Relaxed structures: P63/mmc Li3As(10-11) on I-42d CaGeN2(100)

2 cells of Li3As(10-11) on 2 of CaGeN2(100), with [11-2-3] along [011]; the film is strained by +2.6% and +0.0% in the plane and −0.3% along its normal. The learned potential PET-MAD placed the film on the substrate, for up to three pairs of terminations. DFT then relaxed up to 6 Å on each side of the interface, with the rest of the substrate held and the rest of the film rigid, and the same atoms of each slab alone.

The strained slab of P63/mmc Li3As(10-11) alone (28 As and 84 Li atoms), relaxed in r2SCAN+rVV10:
112
Lattice="5.4352 7.0669 0 -5.4352 7.0669 0 0 0 38.4" pbc="T T F"
Li 3.956 6.961 6.616
Li 1.239 10.494 6.617
As 2.062 8.316 7.694
As -0.655 11.851 7.695
Li 2.222 5.629 8.166
Li -0.493 9.156 8.166
Li -1.619 2.602 8.868
Li -4.332 6.138 8.862
Li 3.929 6.939 9.408
Li 1.206 10.477 9.409
Li 1.169 7.624 9.896
Li -1.556 11.152 9.892
Li 0.223 4.06 10.217
Li -2.495 7.593 10.224
As 0.345 1.323 10.452
As -2.373 4.855 10.452
As 2.113 5.534 11.027
As -0.604 9.068 11.027
Li -1.558 2.667 11.599
Li -4.283 6.195 11.594
Li -0.565 6.263 11.637
Li -3.286 9.799 11.64
Li 3.943 6.963 12.185
Li 1.229 10.494 12.185
Li 1.236 7.681 12.725
Li -1.48 11.214 12.723
Li 0.343 1.332 13.287
Li -2.375 4.865 13.287
Li 1.258 4.869 13.279
Li -1.46 8.402 13.279
As 3.068 9.103 13.872
As 0.351 12.637 13.872
As -0.53 6.3 14.393
As -3.247 9.834 14.393
Li -0.524 3.475 14.977
Li -3.242 7.009 14.977
Li 3.999 7.005 14.988
Li 1.281 10.538 14.988
Li 1.298 7.724 15.541
Li -1.42 11.257 15.541
Li 1.299 4.907 16.1
Li -1.418 8.44 16.1
Li 1.32 2.09 16.655
Li -1.398 5.624 16.655
Li 3.122 9.154 16.662
Li 0.405 12.687 16.662
As 3.131 6.325 17.247
As 0.413 9.859 17.247
As -0.467 3.522 17.768
As -3.185 7.055 17.768
Li -0.462 0.697 18.353
Li -3.18 4.231 18.353
Li 1.343 7.76 18.363
Li -1.374 11.293 18.363
Li 1.36 4.946 18.916
Li -1.358 8.479 18.916
Li 1.362 2.128 19.475
Li -1.356 5.662 19.475
Li -1.335 2.846 20.03
Li -4.053 6.379 20.03
Li 3.185 6.376 20.038
Li 0.467 9.909 20.038
As 0.475 7.08 20.623
As -2.242 10.614 20.623
As -0.405 0.744 21.143
As -3.123 4.277 21.143
Li 1.405 4.982 21.738
Li -1.312 8.515 21.738
Li 2.318 8.519 21.728
Li -0.4 12.053 21.728
Li 1.422 2.167 22.291
Li -1.295 5.701 22.291
Li -1.294 2.884 22.85
Li -4.011 6.417 22.85
Li 0.529 7.131 23.413
Li 4.162 7.134 23.405
Li -2.188 10.664 23.413
Li 1.444 10.668 23.405
As 0.537 4.302 23.998
As -2.18 7.836 23.998
As 2.375 8.566 24.518
As -0.343 12.099 24.518
Li 1.468 2.203 25.114
Li -1.25 5.737 25.114
Li 2.38 5.741 25.103
Li -0.338 9.275 25.103
Li -1.231 2.926 25.647
Li -3.949 6.46 25.647
Li 4.213 7.184 26.19
Li 1.495 10.718 26.19
Li 0.572 4.34 26.738
Li -2.145 7.874 26.738
Li 1.554 7.931 26.768
Li -1.164 11.464 26.768
As 0.606 1.531 27.351
As -2.112 5.065 27.351
As 2.367 5.74 27.916
As -0.351 9.274 27.916
Li -0.224 6.541 28.127
Li -2.942 10.074 28.127
Li -1.16 2.981 28.466
Li -3.878 6.514 28.466
Li 4.205 7.179 28.973
Li 1.487 10.712 28.973
Li 1.606 7.993 29.512
Li -1.112 11.527 29.512
Li 0.488 1.425 30.181
Li -2.23 4.959 30.181
As 3.375 9.351 30.657
As 0.657 12.884 30.657
Li 4.212 7.185 31.771
Li 1.494 10.718 31.771
